Relaxed structures from a DFT study of Ge on Sn's site in free-standing monolayer 1T-SnS2

They can include metastable forms and reference structures, such as a clean host or a free molecule. Learned potentials proposed many of the starting structures, and made any amorphous part.

A slab (GeS72Sn35, charge +2), relaxed in r2SCAN+rVV10:
108
Lattice="21.931 0 0 -10.9655 18.9928 0 0 0 19" pbc="T T F"
S 1.851 1.044 7.844
S 16.43 1.026 7.797
S 12.673 1.106 7.791
S 18.282 4.241 7.821
S 20.263 0.998 7.856
S 9.109 1.052 7.947
S 0.028 4.223 7.876
S 3.662 4.226 7.897
S 7.306 4.23 7.915
S 10.939 4.25 7.896
S 14.597 4.241 7.857
S -1.826 7.412 7.926
S 1.821 7.398 7.938
S 5.472 7.39 7.926
S 9.135 7.401 7.926
S 12.784 7.42 7.932
S 16.439 7.427 7.922
S 7.306 10.544 7.944
S 5.479 1.05 7.951
S -3.666 10.591 7.994
S -0.005 10.585 7.992
S 3.639 10.569 7.976
S 10.964 10.595 7.984
S 14.601 10.613 8
S -5.51 13.749 8.043
S -1.831 13.739 8.031
S 5.472 13.733 8.028
S 1.843 13.752 8.043
S 9.147 13.772 8.041
S 7.3 16.808 8.015
S -7.359 16.889 8.038
S -3.67 16.885 8.025
S 0.022 16.879 8.015
S 12.74 13.806 8.073
S 3.777 16.878 8.09
S 10.808 17.076 8.23
Sn 14.445 0.116 9.139
Sn 18.33 0.076 9.131
Ge 0.267 0.165 9.179
Sn -1.82 3.182 9.27
Sn 1.849 3.2 9.345
Sn 12.763 3.219 9.33
Sn 16.447 3.214 9.269
Sn 3.699 0.01 9.442
Sn 10.915 0.011 9.416
Sn 5.491 3.185 9.384
Sn 9.125 3.186 9.387
Sn 3.648 6.336 9.391
Sn 7.306 6.339 9.391
Sn -3.658 6.353 9.356
Sn -0.007 6.35 9.384
Sn 10.96 6.35 9.389
Sn 14.617 6.366 9.368
Sn -5.492 9.524 9.441
Sn -1.837 9.515 9.441
Sn 1.815 9.499 9.437
Sn 5.462 9.472 9.416
Sn 9.144 9.482 9.417
Sn 12.787 9.517 9.437
Sn 7.299 12.576 9.439
Sn 7.305 0.013 9.452
Sn 3.646 12.64 9.49
Sn -7.329 12.696 9.511
Sn -3.666 12.677 9.498
Sn -0.009 12.672 9.494
Sn 10.951 12.665 9.505
Sn -5.494 15.838 9.511
Sn -1.837 15.832 9.496
Sn 1.826 15.831 9.526
Sn 5.537 15.733 9.588
Sn 9.032 15.755 9.614
Sn -9.17 15.882 9.568
S -0.049 1.911 10.7
S 14.669 2.047 10.727
S 18.267 2.079 10.681
S 3.621 2.137 10.841
S 10.995 2.131 10.832
S -1.831 5.219 10.805
S 1.792 5.238 10.85
S 12.816 5.261 10.836
S 16.452 5.25 10.799
S 1.914 18.027 10.849
S -9.262 18.11 10.835
S 7.305 2.137 10.877
S 5.469 5.275 10.854
S 9.141 5.279 10.855
S -3.66 8.417 10.878
S -0.013 8.423 10.889
S 3.635 8.41 10.885
S 7.304 8.429 10.872
S 10.969 8.426 10.885
S 14.617 8.436 10.884
S 5.468 11.548 10.917
S -1.834 11.604 10.945
S 1.821 11.601 10.943
S 9.131 11.562 10.921
S -5.496 17.973 10.948
S -1.817 17.968 10.932
S -5.496 11.613 10.95
S 12.775 11.623 10.954
S 7.291 14.555 11.02
S -7.337 14.821 10.998
S -3.663 14.79 10.971
S -0.001 14.795 10.974
S 3.662 14.79 11
S 10.915 14.838 11.025
S 6.137 17.759 11.195
S 8.256 17.796 11.209

A slab (GeS72Sn35, charge +2), relaxed in r2SCAN+rVV10:
108
Lattice="21.931 0 0 -10.9655 18.9928 0 0 0 19" pbc="T T F"
S 19.781 1.199 7.779
S 2.12 0.915 7.902
S 16.268 1.085 7.925
S 18.152 4.332 7.908
S 0.027 4.155 7.95
S 3.681 4.161 8.004
S 14.548 4.264 8.009
S -1.839 7.393 8.007
S 1.832 7.364 8.021
S 5.484 7.38 8.033
S 9.134 7.41 8.044
S 12.768 7.428 8.045
S 16.404 7.448 8.031
S 7.392 16.847 8.042
S 3.635 16.881 8.037
S -10.387 18.581 8.002
S 5.568 1.014 8.105
S 9.144 1.047 8.104
S 12.727 1.065 8.053
S 7.324 4.217 8.054
S 10.939 4.237 8.055
S 0.002 10.55 8.073
S -3.658 10.57 8.095
S 3.655 10.552 8.065
S 7.314 10.575 8.052
S 10.97 10.598 8.051
S 14.612 10.608 8.09
S -1.828 13.716 8.131
S 1.827 13.71 8.088
S 5.495 13.727 8.085
S 9.162 13.805 8.1
S -0.009 16.882 8.106
S -5.471 13.739 8.188
S 12.818 13.841 8.172
S -7.294 16.824 8.247
S -3.644 16.872 8.17
Sn 19.965 3.155 9.228
Sn 18.18 0.129 9.26
Sn 1.835 3.181 9.446
Sn 16.382 3.209 9.425
Sn -0.024 6.306 9.442
Sn 14.574 0.035 9.488
Sn 5.525 3.176 9.519
Sn 9.15 3.183 9.549
Sn 12.767 3.19 9.517
Sn 3.651 6.319 9.483
Sn 7.313 6.342 9.51
Sn 10.955 6.35 9.517
Sn 18.24 6.342 9.458
Sn 14.595 6.357 9.502
Sn -5.479 9.489 9.545
Sn -1.821 9.474 9.525
Sn 1.819 9.473 9.523
Sn 5.465 9.48 9.517
Sn 9.134 9.505 9.514
Sn 12.788 9.506 9.53
Sn 7.27 12.625 9.546
Sn 10.977 12.663 9.519
Sn 1.821 15.825 9.546
Sn 5.415 15.849 9.51
Sn 7.39 0.01 9.614
Sn 10.978 0.016 9.57
Sn -7.264 12.622 9.618
Sn -3.617 12.632 9.611
Sn 0.011 12.642 9.569
Sn 3.637 12.649 9.551
Sn -1.782 15.814 9.608
Sn -7.141 18.991 9.625
Sn 8.929 15.74 9.682
Sn -5.371 15.801 9.689
Sn -8.911 15.749 9.815
Ge -10.869 18.903 10.183
S 18.239 2.133 10.842
S -1.826 5.154 10.839
S 0 2.006 10.858
S 1.795 5.221 10.927
S 16.428 5.282 10.936
S 5.567 17.988 10.881
S 9.187 17.975 10.908
S 3.636 2.132 10.964
S 7.314 2.137 11.036
S 10.968 2.137 11.021
S 14.617 2.14 10.952
S 5.463 5.28 10.966
S 9.125 5.307 10.993
S 12.778 5.306 10.98
S -3.643 8.397 10.981
S -0.003 8.377 10.965
S 3.642 8.405 10.976
S 7.302 8.46 10.978
S 10.95 8.479 10.987
S 14.604 8.46 10.997
S -1.798 11.561 11.041
S 1.836 11.575 11.018
S 5.471 11.591 11.01
S 12.772 11.646 11.025
S 9.14 11.659 10.989
S 0.038 14.755 11.049
S 3.659 14.783 11.009
S 10.951 14.916 10.964
S 1.866 17.945 11.007
S -5.459 11.57 11.068
S -3.586 14.741 11.118
S 7.219 14.758 11.093
S -5.432 17.937 11.13
S -1.784 17.936 11.074
S -7.209 14.713 11.221
S -9.083 17.961 11.183

A slab (GeS72Sn35, charge +2), relaxed in r2SCAN+rVV10:
108
Lattice="21.931 0 0 -10.9655 18.9928 0 0 0 19" pbc="T T F"
S 16.43 1.021 7.796
S 12.672 1.099 7.781
S 14.599 4.239 7.841
S 18.286 4.24 7.817
S 1.85 1.042 7.851
S 9.106 1.047 7.94
S 20.262 0.994 7.863
S 0.028 4.222 7.881
S 3.659 4.226 7.902
S 7.301 4.229 7.909
S 10.936 4.248 7.878
S -1.824 7.414 7.932
S 1.82 7.4 7.949
S 5.468 7.393 7.932
S 9.13 7.404 7.919
S 12.783 7.422 7.917
S 16.443 7.428 7.914
S 5.476 1.047 7.952
S 7.302 10.547 7.955
S -3.663 10.592 8
S -0.004 10.585 8.008
S 3.637 10.57 7.994
S 10.961 10.599 7.985
S 14.602 10.615 7.999
S -1.83 13.736 8.044
S 5.471 13.731 8.047
S 7.3 16.804 8.029
S -7.361 16.886 8.048
S -3.672 16.881 8.03
S 0.022 16.873 8.021
S -5.51 13.748 8.051
S 1.844 13.75 8.061
S 9.144 13.773 8.057
S 12.738 13.807 8.082
S 3.778 16.873 8.101
S 10.807 17.072 8.244
Sn 14.442 0.115 9.138
Sn 18.328 0.074 9.137
Ge 0.266 0.163 9.188
Sn -1.821 3.18 9.273
Sn 12.762 3.218 9.311
Sn 16.446 3.212 9.259
Sn 3.698 0.009 9.447
Sn 10.913 0.01 9.411
Sn 1.848 3.199 9.35
Sn 5.49 3.184 9.384
Sn 9.124 3.184 9.373
Sn -0.009 6.348 9.393
Sn 3.647 6.334 9.399
Sn 7.306 6.338 9.387
Sn 10.959 6.349 9.372
Sn -3.659 6.352 9.353
Sn 14.616 6.364 9.352
Sn -5.493 9.523 9.438
Sn 5.462 9.471 9.429
Sn 9.143 9.481 9.418
Sn 12.786 9.516 9.43
Sn 7.303 0.011 9.452
Sn -1.838 9.513 9.451
Sn 1.814 9.498 9.454
Sn 3.646 12.639 9.511
Sn 7.299 12.575 9.458
Sn -7.33 12.694 9.516
Sn -3.667 12.675 9.508
Sn -0.01 12.671 9.512
Sn 10.95 12.664 9.513
Sn -5.495 15.836 9.52
Sn -1.838 15.831 9.505
Sn 1.825 15.831 9.539
Sn 5.538 15.732 9.604
Sn 9.033 15.754 9.633
Sn -9.17 15.88 9.582
S -0.051 1.911 10.706
S 14.665 2.05 10.717
S 18.262 2.081 10.681
S 3.622 2.136 10.844
S 10.995 2.134 10.818
S -1.836 5.217 10.807
S 16.447 5.248 10.789
S 9.144 5.276 10.843
S 12.814 5.259 10.817
S -9.262 18.11 10.845
S 7.308 2.137 10.872
S 1.791 5.235 10.857
S 5.472 5.273 10.855
S -3.665 8.413 10.879
S -0.016 8.42 10.901
S 3.636 8.406 10.898
S 7.307 8.424 10.875
S 10.971 8.42 10.877
S 14.614 8.431 10.875
S 5.469 11.544 10.935
S 9.134 11.556 10.93
S -1.819 17.971 10.933
S 1.91 18.032 10.851
S -5.499 11.609 10.954
S -1.838 11.602 10.958
S 1.819 11.599 10.962
S 12.776 11.617 10.956
S 7.29 14.555 11.039
S -7.336 14.817 11.008
S -3.664 14.79 10.98
S -0.003 14.797 10.987
S 3.661 14.793 11.017
S 10.916 14.834 11.039
S -5.495 17.974 10.953
S 6.14 17.76 11.207
S 8.259 17.8 11.219

A slab (GeS72Sn35), relaxed in r2SCAN+rVV10:
108
Lattice="21.931 0 0 -10.9655 18.9928 0 0 0 19" pbc="T T F"
S 5.455 1.049 8.031
S 9.13 1.049 8.031
S 12.801 1.05 8.032
S 16.476 1.05 8.031
S 0 4.212 8.039
S 3.635 4.2 8.032
S 7.303 4.216 8.023
S 10.966 4.218 8.022
S 14.628 4.217 8.025
S 18.295 4.2 8.033
S -1.824 7.38 8.046
S 1.822 7.38 8.044
S 5.473 7.382 8.031
S 9.136 7.387 8.021
S 12.796 7.387 8.023
S 16.458 7.382 8.035
S -0.001 10.55 8.049
S -3.653 10.553 8.046
S 3.651 10.553 8.043
S 7.309 10.561 8.03
S 10.966 10.559 8.023
S 14.622 10.561 8.033
S -5.486 13.724 8.044
S -1.83 13.717 8.049
S 1.828 13.718 8.047
S 5.485 13.724 8.042
S 9.146 13.745 8.03
S 12.785 13.745 8.031
S -7.319 16.889 8.039
S -3.663 16.882 8.042
S 0 16.879 8.043
S 3.662 16.882 8.042
S 7.318 16.887 8.037
S 1.722 0.996 8.077
S 20.21 0.994 8.076
S 10.965 17.005 8.077
Ge 0 -0.001 9.499
Sn 3.616 0.001 9.501
Sn 7.293 0 9.499
Sn 10.965 0 9.499
Sn 14.638 0 9.499
Sn 18.315 0 9.498
Sn -1.807 3.131 9.5
Sn 1.807 3.131 9.502
Sn 5.473 3.16 9.488
Sn 9.134 3.163 9.487
Sn 12.797 3.164 9.488
Sn 16.458 3.16 9.49
Sn -3.646 6.316 9.503
Sn 0 6.319 9.513
Sn 3.646 6.316 9.5
Sn 7.307 6.329 9.486
Sn 10.965 6.331 9.485
Sn 14.624 6.329 9.49
Sn -5.483 9.496 9.503
Sn -1.828 9.492 9.515
Sn 1.827 9.492 9.512
Sn 5.482 9.496 9.498
Sn 9.138 9.5 9.486
Sn 12.793 9.501 9.488
Sn -7.318 12.677 9.5
Sn -3.659 12.664 9.514
Sn 0 12.662 9.515
Sn 3.658 12.664 9.511
Sn 7.318 12.676 9.498
Sn 10.965 12.673 9.487
Sn -5.493 15.834 9.511
Sn -1.831 15.83 9.511
Sn 1.83 15.829 9.511
Sn 5.492 15.833 9.509
Sn -9.158 15.861 9.5
Sn 9.155 15.862 9.5
S 0 1.988 10.924
S -9.244 18 10.924
S 9.243 17.999 10.923
S 3.648 2.106 10.962
S 7.303 2.111 10.956
S 10.965 2.113 10.955
S 14.628 2.11 10.957
S 18.285 2.104 10.961
S -1.818 5.248 10.97
S 1.82 5.25 10.97
S 5.48 5.269 10.956
S 9.136 5.275 10.95
S 12.793 5.275 10.952
S 16.451 5.269 10.959
S -3.656 8.431 10.971
S 0 8.433 10.977
S 3.657 8.432 10.967
S 7.313 8.44 10.954
S 10.965 8.443 10.951
S 14.617 8.44 10.958
S -5.492 11.611 10.969
S -1.83 11.606 10.979
S 1.83 11.606 10.977
S 5.491 11.61 10.966
S 9.142 11.612 10.955
S 12.788 11.613 10.956
S -7.33 14.794 10.969
S -3.662 14.777 10.976
S 0 14.776 10.976
S 3.662 14.776 10.975
S 7.328 14.792 10.968
S 10.964 14.782 10.96
S -5.51 17.944 10.969
S -1.836 17.944 10.967
S 1.835 17.943 10.966
S 5.511 17.943 10.967

A slab (GeS72Sn35), relaxed in r2SCAN+rVV10:
108
Lattice="21.931 0 0 -10.9655 18.9928 0 0 0 19" pbc="T T F"
S 5.452 1.047 8.02
S 9.133 1.046 8.023
S 12.806 1.047 8.041
S 3.63 4.2 8.026
S 7.303 4.216 8.007
S 10.971 4.216 8.014
S 14.632 4.214 8.036
S 1.817 7.381 8.049
S 5.469 7.385 8.023
S 9.136 7.389 8.008
S 12.8 7.386 8.018
S 16.46 7.38 8.043
S 3.648 10.557 8.049
S 7.306 10.566 8.029
S 10.966 10.562 8.018
S 14.624 10.56 8.031
S -5.485 13.721 8.041
S 9.143 13.748 8.038
S 12.783 13.745 8.03
S -7.322 16.886 8.035
S -3.661 16.878 8.037
S 0.004 16.877 8.049
S 1.715 0.995 8.081
S 16.477 1.049 8.056
S 20.204 0.995 8.099
S -0.007 4.211 8.053
S 18.294 4.198 8.054
S -1.826 7.379 8.059
S -3.651 10.551 8.051
S -0.002 10.55 8.059
S -1.827 13.716 8.053
S 1.829 13.719 8.061
S 5.483 13.728 8.057
S 3.664 16.883 8.063
S 7.315 16.89 8.061
S 10.96 17.006 8.087
Ge -0.001 0 9.514
Sn 3.615 0 9.495
Sn 7.293 0 9.488
Sn 10.965 0 9.501
Sn 14.636 0 9.521
Sn 18.314 0 9.527
Sn -1.809 3.132 9.523
Sn 1.807 3.132 9.504
Sn 5.472 3.16 9.474
Sn 9.134 3.164 9.472
Sn 12.795 3.164 9.491
Sn 16.457 3.16 9.512
Sn -3.648 6.317 9.519
Sn -0.001 6.32 9.524
Sn 3.646 6.317 9.495
Sn 7.306 6.329 9.47
Sn 10.964 6.331 9.472
Sn 14.623 6.329 9.494
Sn -5.484 9.496 9.506
Sn -1.829 9.492 9.525
Sn 1.827 9.492 9.52
Sn 5.482 9.496 9.496
Sn 9.137 9.5 9.477
Sn 12.792 9.5 9.482
Sn -7.32 12.676 9.498
Sn -3.659 12.664 9.515
Sn -0.001 12.662 9.525
Sn 3.658 12.663 9.524
Sn 7.317 12.676 9.506
Sn 10.964 12.673 9.488
Sn -5.493 15.833 9.505
Sn -1.832 15.829 9.513
Sn 1.83 15.829 9.526
Sn 5.491 15.833 9.533
Sn -9.158 15.861 9.501
Sn 9.156 15.861 9.515
S 0.005 1.989 10.938
S 7.303 2.113 10.941
S 5.483 5.268 10.943
S 9.134 5.275 10.935
S 7.314 8.436 10.944
S 10.962 8.441 10.941
S -9.239 17.998 10.927
S 9.247 17.997 10.943
S 3.653 2.106 10.956
S 10.959 2.116 10.952
S 14.621 2.113 10.973
S 18.283 2.107 10.987
S 1.824 5.249 10.973
S -1.818 5.252 10.988
S 12.787 5.277 10.95
S 16.446 5.273 10.973
S -3.659 8.435 10.98
S 0.001 8.435 10.987
S 3.659 8.429 10.967
S 14.613 8.442 10.958
S -5.495 11.612 10.969
S -1.833 11.607 10.986
S 1.829 11.604 10.987
S 5.492 11.606 10.972
S 9.143 11.608 10.954
S 12.788 11.611 10.953
S -7.328 14.793 10.966
S -3.665 14.778 10.975
S -0.005 14.776 10.985
S 3.659 14.774 10.992
S 7.33 14.788 10.984
S 10.968 14.778 10.967
S -5.509 17.945 10.96
S -1.84 17.946 10.964
S 1.828 17.945 10.98
S 5.507 17.942 10.993

A slab (GeS72Sn35, charge +1, net moment 1 μB), relaxed in r2SCAN+rVV10:
108
Lattice="21.931 0 0 -10.9655 18.9928 0 0 0 19" pbc="T T F"
S 1.833 1.06 7.892
S 12.803 1.048 8.014
S 16.485 1.033 8.022
S 5.49 1.059 7.979
S 9.143 1.052 8.008
S 0.003 4.203 7.995
S 3.661 4.226 7.978
S 7.32 4.226 7.989
S 10.972 4.22 7.998
S 14.631 4.211 7.998
S 18.296 4.189 7.997
S -1.822 7.376 8.019
S 1.825 7.38 8.024
S 5.482 7.392 8.007
S 9.14 7.392 7.997
S 12.798 7.389 7.994
S 16.46 7.38 8.004
S -3.652 10.554 8.024
S 0 10.551 8.038
S 3.65 10.555 8.037
S 7.309 10.564 8.012
S 10.962 10.566 7.997
S 14.62 10.566 8.003
S -5.489 13.728 8.018
S -1.829 13.718 8.038
S 1.829 13.719 8.05
S 9.137 13.762 8.023
S 12.774 13.753 7.997
S -7.326 16.895 7.996
S -3.662 16.884 8.024
S 0 16.877 8.038
S 20.206 0.938 8.062
S 5.479 13.725 8.05
S 3.66 16.876 8.052
S 7.295 16.873 8.054
S 10.911 17.032 8.066
Ge 0.211 0.124 9.19
Sn 3.68 0.004 9.431
Sn 1.843 3.186 9.431
Sn 5.499 3.175 9.443
Sn 7.317 0.003 9.473
Sn 10.966 0.001 9.486
Sn 14.616 0.003 9.487
Sn 20.116 3.135 9.457
Sn 9.147 3.17 9.465
Sn 12.798 3.169 9.468
Sn 16.454 3.161 9.465
Sn -3.648 6.318 9.473
Sn -0.003 6.329 9.485
Sn 3.66 6.335 9.473
Sn 7.318 6.337 9.464
Sn 10.972 6.335 9.461
Sn 14.626 6.332 9.459
Sn -5.483 9.497 9.475
Sn -1.831 9.494 9.497
Sn 1.823 9.494 9.503
Sn 5.483 9.496 9.484
Sn 9.143 9.499 9.466
Sn 12.796 9.502 9.458
Sn -7.319 12.676 9.471
Sn -3.66 12.661 9.496
Sn -0.006 12.659 9.512
Sn 3.648 12.655 9.518
Sn 7.309 12.656 9.486
Sn 10.963 12.67 9.464
Sn -5.487 15.827 9.485
Sn -1.832 15.825 9.503
Sn 1.818 15.824 9.52
Sn 5.468 15.818 9.536
Sn 9.117 15.837 9.521
Sn 12.772 15.855 9.459
Sn 7.311 18.973 9.515
S 0.015 1.907 10.799
S -9.306 18.054 10.8
S 3.636 2.1 10.887
S 7.3 2.114 10.926
S 10.969 2.116 10.938
S 14.633 2.11 10.939
S 18.299 2.099 10.934
S -1.808 5.23 10.937
S 1.821 5.239 10.938
S 5.481 5.266 10.926
S 9.141 5.278 10.928
S 12.801 5.278 10.929
S 16.459 5.265 10.93
S -3.656 8.425 10.946
S 7.316 8.442 10.937
S 10.971 8.448 10.928
S 14.62 8.442 10.93
S -5.498 11.615 10.945
S 9.143 11.617 10.937
S 12.788 11.623 10.929
S -7.341 14.813 10.936
S 10.967 14.798 10.935
S -5.518 17.951 10.938
S -0.003 8.425 10.961
S 3.656 8.427 10.956
S -1.838 11.602 10.967
S 1.821 11.597 10.977
S 5.489 11.601 10.966
S -3.672 14.779 10.961
S -0.012 14.772 10.978
S 3.645 14.766 10.99
S 7.301 14.763 10.995
S -1.839 17.946 10.957
S 1.827 17.947 10.968
S 5.476 17.933 10.996
S 8.952 17.833 11.108

A slab (GeS72Sn35, charge +1, net moment 1 μB), relaxed in r2SCAN+rVV10:
108
Lattice="21.931 0 0 -10.9655 18.9928 0 0 0 19" pbc="T T F"
S 5.458 1.056 8.041
S 9.132 1.06 8.043
S 12.803 1.063 8.04
S 16.481 1.062 8.038
S 3.638 4.196 8.048
S 7.311 4.216 8.046
S 1.822 7.367 8.042
S 5.482 7.373 8.035
S 9.144 7.377 8.038
S 12.797 7.379 8.046
S -3.656 10.544 8.032
S -0.001 10.538 8.022
S 3.657 10.545 8.017
S 10.973 10.548 8.02
S 7.319 10.552 8.016
S 14.623 10.556 8.034
S -5.487 13.726 8.027
S -1.832 13.717 8.016
S 1.833 13.719 8.008
S 5.492 13.726 8.008
S 9.153 13.741 8.005
S 12.791 13.743 8.016
S -7.315 16.896 8.031
S -3.664 16.891 8.03
S 0.002 16.891 8.022
S 3.668 16.895 8.019
S 7.323 16.9 8.019
S 1.724 0.999 8.088
S 20.218 1.001 8.088
S 0.001 4.203 8.059
S 10.968 4.219 8.051
S 14.628 4.219 8.051
S 18.301 4.197 8.057
S -1.823 7.366 8.05
S 16.458 7.375 8.051
S 10.972 17.011 8.064
Ge 0.007 0.001 9.508
Sn 3.623 0.001 9.508
Sn 7.295 0.001 9.506
Sn 10.969 0.001 9.501
Sn 14.641 0.001 9.497
Sn 18.312 0.001 9.503
Sn -1.808 3.135 9.539
Sn 1.814 3.133 9.527
Sn 5.477 3.16 9.508
Sn 9.137 3.165 9.522
Sn 12.801 3.166 9.52
Sn 16.459 3.163 9.514
Sn -3.647 6.318 9.524
Sn 0.002 6.322 9.532
Sn 3.652 6.318 9.506
Sn 7.31 6.331 9.507
Sn 10.97 6.333 9.522
Sn 14.627 6.33 9.518
Sn -5.48 9.495 9.507
Sn -1.825 9.493 9.501
Sn 1.831 9.495 9.491
Sn 5.486 9.498 9.484
Sn 9.141 9.5 9.488
Sn 12.797 9.499 9.501
Sn -7.314 12.675 9.496
Sn -3.656 12.663 9.49
Sn 0.004 12.661 9.47
Sn 3.662 12.664 9.474
Sn 7.319 12.675 9.469
Sn 10.968 12.671 9.466
Sn -5.489 15.834 9.502
Sn -1.828 15.829 9.481
Sn 1.836 15.828 9.475
Sn 5.493 15.832 9.483
Sn -9.151 15.861 9.486
Sn 9.158 15.86 9.469
S 0.005 1.985 10.947
S 1.832 11.614 10.946
S 5.491 11.619 10.941
S 9.141 11.626 10.944
S 0.005 14.773 10.945
S 3.662 14.773 10.943
S 7.332 14.794 10.942
S 10.964 14.786 10.946
S -9.242 17.993 10.926
S 9.249 17.992 10.92
S 3.651 2.1 10.982
S 7.304 2.105 10.977
S 10.97 2.104 10.978
S 14.633 2.099 10.978
S 18.285 2.095 10.984
S -1.815 5.257 10.995
S 1.825 5.256 10.987
S 5.479 5.273 10.975
S 9.135 5.28 10.982
S 12.799 5.276 10.985
S 16.456 5.269 10.986
S -3.646 8.443 10.977
S 0.007 8.449 10.974
S 3.657 8.442 10.96
S 14.623 8.449 10.975
S 7.31 8.452 10.961
S 10.963 8.456 10.97
S -5.483 11.618 10.962
S -1.82 11.615 10.956
S 12.787 11.624 10.955
S -7.327 14.794 10.96
S -3.653 14.775 10.957
S -5.506 17.937 10.971
S -1.831 17.933 10.962
S 1.839 17.931 10.958
S 5.512 17.931 10.962

A slab (GeS72Sn35, charge +1, net moment 1 μB), relaxed in r2SCAN+rVV10:
108
Lattice="21.931 0 0 -10.9655 18.9928 0 0 0 19" pbc="T T F"
S 2.009 1.048 7.841
S 19.971 1.038 7.848
S 0.008 4.163 7.848
S 5.505 1.032 7.947
S 16.403 1.037 7.921
S 3.71 4.244 7.862
S 7.331 4.228 7.923
S 10.962 4.229 7.938
S 14.593 4.233 7.917
S 18.218 4.25 7.851
S -1.831 7.383 7.921
S 1.832 7.383 7.924
S 5.494 7.415 7.942
S 16.433 7.417 7.941
S 9.137 1.038 7.971
S 12.778 1.041 7.963
S 9.143 7.416 7.954
S 12.785 7.418 7.955
S -3.659 10.565 7.999
S 0 10.555 7.987
S 3.658 10.564 7.996
S 7.323 10.597 8.005
S 10.966 10.598 8.012
S 14.609 10.598 8.01
S -1.834 13.715 8.031
S 1.832 13.714 8.026
S 5.497 13.734 8.049
S -3.67 16.868 8.038
S -0.003 16.87 8.017
S 3.667 16.866 8.019
S -5.494 13.735 8.062
S 9.173 13.802 8.083
S 12.766 13.801 8.089
S -7.348 16.864 8.106
S 7.366 16.858 8.079
S 10.986 17.288 8.358
Sn 1.875 3.118 9.238
Sn 20.053 3.107 9.214
Sn -0.002 6.291 9.349
Sn 3.677 0.033 9.45
Sn 14.606 0.005 9.445
Sn 18.258 0.05 9.386
Sn 5.503 3.179 9.369
Sn 9.145 3.174 9.405
Sn 12.785 3.174 9.402
Sn 16.425 3.178 9.355
Sn 3.656 6.321 9.377
Sn 7.314 6.342 9.398
Sn 10.965 6.341 9.411
Sn 14.615 6.341 9.397
Sn 18.272 6.316 9.37
Sn -5.481 9.492 9.449
Sn -1.823 9.475 9.436
Sn 1.822 9.478 9.437
Sn 5.48 9.496 9.447
Sn 7.326 0.001 9.467
Sn 10.966 0.001 9.457
Sn 9.138 9.505 9.453
Sn 12.792 9.504 9.457
Sn 0.001 12.648 9.485
Sn -7.304 12.664 9.52
Sn -3.648 12.65 9.502
Sn 3.65 12.654 9.495
Sn 7.305 12.667 9.512
Sn 10.966 12.666 9.522
Sn -5.465 15.825 9.545
Sn -1.821 15.819 9.498
Sn 1.824 15.821 9.489
Sn 5.469 15.832 9.522
Sn -9.11 15.83 9.629
Sn 9.11 15.833 9.623
Ge 10.963 18.692 10.165
S 0.01 1.886 10.706
S 18.279 2.143 10.823
S 3.649 2.15 10.844
S -1.801 5.158 10.773
S 1.799 5.17 10.785
S 5.475 5.269 10.848
S 16.452 5.265 10.842
S 7.302 2.133 10.878
S 10.964 2.128 10.888
S 14.627 2.133 10.867
S 9.132 5.281 10.871
S 12.794 5.28 10.87
S -3.64 8.39 10.883
S 0 8.375 10.87
S 3.641 8.396 10.885
S 7.307 8.432 10.899
S 10.963 8.439 10.906
S 14.622 8.43 10.901
S -1.819 11.571 10.94
S 1.823 11.574 10.938
S -1.825 17.949 10.942
S 1.834 17.951 10.932
S 5.514 17.981 10.917
S -5.473 11.581 10.957
S 5.474 11.587 10.951
S 9.133 11.608 10.961
S 12.795 11.606 10.965
S -7.285 14.761 11.037
S -3.638 14.765 10.984
S 0.004 14.763 10.959
S 3.646 14.772 10.97
S 7.283 14.767 11.023
S 10.963 14.793 11.037
S -5.498 17.973 10.955
S 9.081 17.958 11.144
S -9.081 17.961 11.159
